Relaxed structures: amorphous Fe56Nb16Si16P12

A learned potential made each cell by melting and quenching, and DFT then relaxed it at 0 K.

A cell of the glass, with its volume free (56 Fe, 16 Nb, 12 P and 16 Si atoms), relaxed in r2SCAN:
100
Lattice="10.8732 0 0 0 10.8732 0 0 0 10.8732" pbc="T T T"
Fe 2.192 1.666 0.365
Fe 2.418 6.246 0.479
Fe 10.711 2.062 0.639
Si 6.527 0.433 0.692
Fe 4.714 2.281 0.673
P 9.958 10.562 0.734
Fe 6.733 7.318 0.84
Fe 8.022 9.297 0.835
Si 4.455 7.603 0.95
Nb 5.134 5.071 1.206
Si 9.241 7.228 1.157
Fe 0.741 8.405 1.264
Fe 7.876 5.284 1.532
P 9.052 3.327 1.59
Nb 10.795 5.083 1.565
Fe 4.857 9.881 1.661
Si 2.507 10.315 1.782
Nb 2.476 3.896 1.89
Fe 6.845 3.094 2.258
Nb 8.529 1.007 2.413
Fe 0.468 0.187 2.469
Si 1.643 6.586 2.693
Fe 3.117 8.244 2.701
Fe 5.57 1.172 2.793
Fe 3.03 1.504 2.765
Fe 9.549 9.26 2.793
Si 6.87 9.797 2.868
Fe 0.388 2.606 3.069
P 4.693 3.401 3.082
Fe 5.397 7.775 3.124
Fe 10.381 6.966 3.433
Fe 6.363 5.106 3.613
Nb 7.846 7.353 3.566
Fe 1.248 9.098 3.829
Nb 3.697 5.767 3.944
Fe 3.963 10.376 3.924
Nb 9.012 4.493 3.976
Fe 0.938 4.872 3.993
Si 2.478 3.212 4.447
P 9.567 2.11 4.556
P 10.391 10.379 4.624
Fe 1.487 0.892 4.702
Fe 7.235 2.366 4.707
Fe 8.226 10.049 4.768
Si 4.896 1.605 4.97
Fe 5.97 9.346 5.1
Fe 3.873 8.266 5.206
Fe 1.654 7.238 5.343
Fe 5.909 6.671 5.409
Fe 9.922 8.144 5.396
Fe 4.739 4.009 5.459
Fe 0.398 3.046 5.741
Si 10.635 5.761 5.706
Si 7.012 4.556 5.817
P 2.552 10.019 5.751
P 6.872 0.488 5.962
Si 7.622 8.176 6.155
Fe 2.003 4.837 6.269
Fe 3.221 2.262 6.424
Fe 8.898 3.387 6.395
Fe 0.532 9.574 6.493
Fe 8.563 6.171 6.606
Nb 9.395 0.769 6.693
Fe 3.756 6.356 6.703
Nb 4.564 10.83 7.112
Si 5.252 8.184 7.337
Nb 6.245 2.442 7.428
Fe 1.771 0.616 7.619
Fe 5.875 5.548 7.626
Si 3.955 4.199 7.688
Fe 0.323 7.19 7.699
Fe 7.032 9.972 7.678
Fe 9.183 8.755 7.774
Si 1.636 3.072 7.919
Nb 2.75 8.683 7.909
Nb 10.507 4.531 8.029
Fe 7.833 4.533 8.343
P 10.719 10.329 8.456
P 8.813 2.483 8.569
Fe 2.061 5.627 8.634
Fe 7.116 7.592 8.706
Si 9.121 6.548 8.894
Fe 3.524 2.138 8.989
Fe 0.071 1.771 9.093
P 3.39 10.749 9.416
Fe 5.565 1.046 9.463
Fe 5.357 3.854 9.505
Nb 4.429 6.623 9.467
Nb 8.369 0.184 9.611
P 1.606 7.675 9.771
Nb 5.497 9.327 9.885
Fe 9.961 8.632 10.089
Fe 1.112 3.897 10.247
Si 6.915 5.565 10.158
Fe 0.021 6.324 10.256
P 3.378 4.256 10.417
Fe 9.317 4.522 10.385
Fe 1.092 10.503 10.439
Nb 7.301 2.86 10.607
Fe 2.973 8.988 10.837

A cell of the glass, with its volume free (56 Fe, 16 Nb, 12 P and 16 Si atoms), relaxed in r2SCAN:
100
Lattice="10.8677 0 0 0 10.8677 0 0 0 10.8677" pbc="T T T"
P 10.805 8.701 0.111
Fe 4.501 2.88 0.366
Nb 10.609 0.384 0.525
Fe 10.152 3.258 0.5
P 8.106 0.008 0.607
Fe 5.447 5.248 0.755
Fe 1.896 9.394 0.828
Fe 6.021 0.986 0.929
Nb 1.89 3.052 0.987
P 9.735 5.542 0.956
Nb 4.27 9.749 0.957
Fe 3.073 5.435 1.151
P 4.942 7.371 1.194
Fe 0.82 6.867 1.328
Fe 9.01 8.868 1.441
Fe 6.648 9.276 1.353
Fe 6.62 3.482 1.482
Fe 8.35 1.963 1.65
Nb 7.515 6.687 1.782
Si 3.721 1.244 2.132
Fe 0.437 4.602 2.218
Fe 1.432 0.537 2.525
Fe 8.795 4.153 2.459
Fe 2.887 7.553 2.454
Fe 0.417 8.929 2.542
Si 10.554 2.293 2.582
Fe 4.307 3.571 2.66
Si 6.324 1.902 3.196
Nb 9.092 0.047 3.26
Si 4.453 5.886 3.279
Fe 5.2 8.07 3.346
Fe 5.304 10.608 3.314
Fe 2.271 5.146 3.447
Fe 1.995 2.716 3.55
Fe 6.491 4.856 3.586
Si 7.229 9.182 3.672
Si 0.779 6.851 3.81
Fe 9.415 8.049 3.785
P 8.66 5.825 3.879
Nb 2.962 9.661 3.861
P 0.405 10.29 4.298
Fe 8.325 2.705 4.35
Fe 4.109 1.772 4.456
Nb 10.527 4.247 4.58
Fe 0.023 1.685 4.782
Fe 7.323 7.252 4.918
Fe 3.927 4.224 4.962
Fe 3.083 7.195 5.208
Si 6.049 3.343 5.343
Fe 1.97 0.616 5.441
Nb 6.542 0.655 5.543
Fe 5.351 6.251 5.552
Fe 0.737 8.442 5.616
Fe 5.457 8.862 5.608
P 9.018 0.926 5.662
Fe 1.457 5.489 5.765
Fe 9.828 6.669 5.773
Fe 8.585 9.289 5.808
Si 1.936 2.909 5.934
Fe 7.981 4.849 5.935
Si 4.092 0.041 6.058
Fe 10.823 10.447 6.697
Si 3.496 5.234 6.921
Fe 2.695 9.145 6.853
Fe 7.528 2.769 7.095
Nb 10.258 2.569 7.193
P 10.429 5.042 7.201
Nb 4.42 2.541 7.281
Fe 5.902 4.893 7.437
P 7.013 9.781 7.393
Si 9.972 8.24 7.494
Si 4.343 7.421 7.562
Nb 7.218 7.375 7.628
Fe 8.47 0.451 7.694
Nb 1.45 6.787 7.948
Nb 2.15 0.79 7.969
Fe 4.866 9.805 7.996
Fe 1.767 3.914 8.073
Si 6.378 1.234 8.359
Fe 8.303 4.667 8.35
P 10.528 0.54 8.769
Fe 0.78 9.26 8.922
Fe 10.583 4.491 9.415
Nb 3.961 5.059 9.406
Si 3.062 9.58 9.445
Fe 9.145 9.658 9.386
P 3.071 2.617 9.49
Fe 6.234 3.379 9.539
Fe 4.539 0.782 9.687
Fe 0.723 2.269 9.667
Si 6.629 5.848 9.662
Fe 6.683 10.245 9.744
Nb 8.595 1.964 9.769
Nb 9.622 6.905 9.769
Fe 5.208 7.925 9.846
P 1.589 5.538 10.195
Si 7.491 8.119 10.333
Fe 2.906 7.452 10.54
Fe 2.416 0.721 10.836
Fe 8.09 4.418 10.776

A cell of the glass, with its volume free (56 Fe, 16 Nb, 12 P and 16 Si atoms), relaxed in r2SCAN:
100
Lattice="10.8654 0 0 0 10.8654 0 0 0 10.8654" pbc="T T T"
Fe 0.295 5.344 0.014
Si 6.374 3.854 0.085
Nb 6.743 6.428 0.135
Si 4.193 7.678 0.195
Nb 10.625 9.127 0.244
Fe 6.557 10.793 0.361
Si 10.52 2.756 0.514
Fe 8.752 4.37 0.536
P 1.532 7.28 0.463
Fe 4.437 5.109 0.827
Fe 9.323 6.796 0.836
Si 7.881 8.837 0.769
Fe 4.978 2.128 0.869
Fe 8.945 0.225 1.082
Fe 2.655 1.554 1.277
Fe 0.432 0.721 1.353
Nb 2.178 4.187 1.454
Nb 2.516 9.514 1.501
Fe 5.451 8.887 1.715
Si 7.026 1.421 1.995
P 10.495 4.672 2.173
Fe 0.585 6.802 2.442
Fe 3.12 6.891 2.405
Fe 8.907 2.78 2.533
Si 5.509 6.214 2.515
Fe 8.087 5.211 2.641
Fe 7.338 7.503 2.637
Nb 4.692 0.35 2.743
Nb 6.016 3.639 2.705
Fe 10.57 9.584 2.939
Fe 0.642 2.676 2.96
P 9.39 7.768 2.952
P 10.015 0.811 3.232
Nb 7.67 10.029 3.24
Si 3.318 2.594 3.344
Fe 3.86 4.985 3.678
Si 1.557 8.536 3.671
Nb 1.695 0.368 3.784
Fe 1.344 4.873 3.954
Fe 3.72 9.25 3.956
Si 5.639 8.045 4.063
Fe 9.765 4.797 4.441
Fe 6.503 1.387 4.485
P 7.787 3.392 4.628
Fe 10.647 7.212 4.809
Nb 6.625 5.639 4.925
Si 9.667 9.797 5.066
Fe 4.955 3.155 5.215
Nb 2.775 6.951 5.23
Fe 5.61 10.097 5.207
Fe 3.757 1.095 5.332
Fe 1.753 2.708 5.289
Nb 9.942 2.081 5.362
Fe 7.589 8.24 5.402
P 2.908 4.551 5.746
Fe 0.953 9.256 5.8
P 8.846 6.314 5.97
Si 3.303 9.844 6.139
Fe 7.762 10.622 6.077
Fe 4.997 7.879 6.344
Si 1.352 0.664 6.37
Fe 7.478 2.023 6.596
Fe 4.757 5.498 6.585
Nb 0.543 4.799 6.709
Fe 8.741 4.203 6.798
P 0.746 7.286 6.931
Fe 9.869 0.156 7.123
Fe 9.429 8.346 7.068
Nb 5.433 0.732 7.27
Si 6.056 3.72 7.29
Nb 3.24 2.919 7.609
Fe 2.616 8.232 7.571
Si 6.861 9.062 7.6
Fe 0.525 2.259 7.782
Fe 2.733 5.895 7.821
Nb 7.106 6.407 7.803
Fe 2.868 0.355 8.222
Si 9.048 2.157 8.18
Si 4.441 9.392 8.338
Fe 0.836 9.947 8.332
Fe 4.613 7.119 8.785
Fe 7.62 0.239 8.925
Fe 7.645 4.058 9.015
P 9.544 9.78 8.973
P 1.572 4.247 9.097
Fe 5.139 4.849 9.112
Fe 0.243 7.22 9.186
Fe 5.879 2.168 9.331
Fe 10.191 3.829 9.253
Fe 8.441 8.013 9.423
P 9.002 5.831 9.609
Fe 10.267 0.891 9.822
Fe 2.432 8.72 9.758
Fe 6.151 8.805 9.876
Fe 1.593 2.113 9.961
Fe 3.684 3.318 10.2
Fe 2.761 5.885 10.165
P 1.638 10.812 10.399
Nb 4.229 0.053 10.468
Fe 8.168 2.114 10.556

A cell of the glass, with its volume free (56 Fe, 16 Nb, 12 P and 16 Si atoms), relaxed in r2SCAN:
100
Lattice="10.8943 0 0 0 10.8943 0 0 0 10.8943" pbc="T T T"
Si 4.535 4.439 0.082
Nb 9.918 5.873 0.169
Fe 0.18 1.122 0.316
Fe 7.102 5.272 0.369
Nb 1.975 5.352 0.437
Fe 9.526 8.574 0.443
Fe 5.275 6.724 0.481
Fe 1.319 9.866 0.584
Si 2.537 1.017 0.74
Fe 6.073 0.526 1.133
Nb 3.059 7.958 1.089
Fe 8.73 1.735 1.206
Si 5.446 9.128 1.173
Nb 6.292 3.12 1.543
Fe 0.526 3.272 1.533
Fe 7.382 7.841 1.473
Fe 3.4 2.971 1.84
Fe 0.476 7.622 1.908
Fe 8.852 4.123 2.097
Fe 10.047 10.574 2.197
Fe 4.313 5.276 2.253
P 0.242 5.345 2.41
Fe 6.838 5.801 2.614
Fe 1.23 1.106 2.731
Nb 3.62 10.388 2.676
Fe 9.15 6.566 2.825
Fe 5.19 7.547 2.807
P 10.062 2.027 2.919
P 1.252 9.615 2.89
P 8.621 8.833 3.003
Si 5.341 1.393 3.225
Fe 7.817 1.963 3.525
P 3.125 6.869 3.467
Fe 2.115 4.279 3.687
Nb 6.39 9.857 3.658
Si 4.617 3.594 3.949
Fe 10.568 8.617 4.103
Fe 3.093 1.797 4.157
Si 7.233 4.332 4.286
Fe 0.854 6.5 4.293
Nb 10.024 4.161 4.437
Fe 5.16 5.736 4.593
Fe 1.417 0.041 4.876
Nb 7.353 7.258 4.887
Fe 4.606 8.199 4.935
Fe 9.804 1.232 5.12
Fe 2.069 8.605 5.094
Fe 8.703 9.844 5.105
Si 1.114 2.627 5.395
Si 3.963 10.379 5.449
Si 7.264 0.692 5.512
Fe 5.095 1.649 5.636
Fe 3.037 6.33 5.682
Fe 7.874 2.82 5.9
Fe 9.93 7.121 5.887
Fe 3.298 3.821 5.973
Fe 0.926 5.005 6.203
Fe 10.732 9.56 6.321
Si 8.508 5.232 6.385
Fe 2.773 1.311 6.535
Nb 5.962 4.358 6.756
Si 5.383 6.946 6.82
Nb 6.359 9.509 6.784
Fe 0.489 0.923 7.013
Fe 3.698 8.518 7.186
Si 1.957 10.04 7.247
Nb 10.061 3.206 7.255
P 8.84 8.83 7.275
P 2.591 5.464 7.648
Nb 1.207 7.491 7.583
Nb 8.792 0.504 7.668
Fe 6.259 1.427 7.708
P 4.262 2.426 7.722
Fe 7.539 7.054 7.689
Fe 1.743 3.176 7.942
Fe 4.193 10.825 8.015
P 7.867 2.82 8.199
Si 10.791 5.33 8.477
Fe 8.376 5.048 8.842
Fe 3.792 4.23 8.851
Fe 9.757 7.423 8.882
P 10.882 1.622 9.05
Fe 5.723 5.83 9.083
Nb 10.792 9.866 9.051
Fe 2.147 0.697 9.212
Nb 5.275 8.373 9.341
P 6.084 10.694 9.336
Fe 2.579 9.036 9.359
Fe 7.961 9.35 9.359
Fe 6.347 3.651 9.527
Fe 3.253 6.651 9.501
Fe 7.325 1.443 10.125
Fe 10.776 3.629 10.098
Si 7.664 7.147 10.061
Nb 4.606 1.863 10.177
Fe 2.21 2.992 10.38
P 0.844 7.705 10.389
Si 8.489 3.499 10.688
Fe 4.016 10.33 10.734
Si 9.018 10.834 10.765
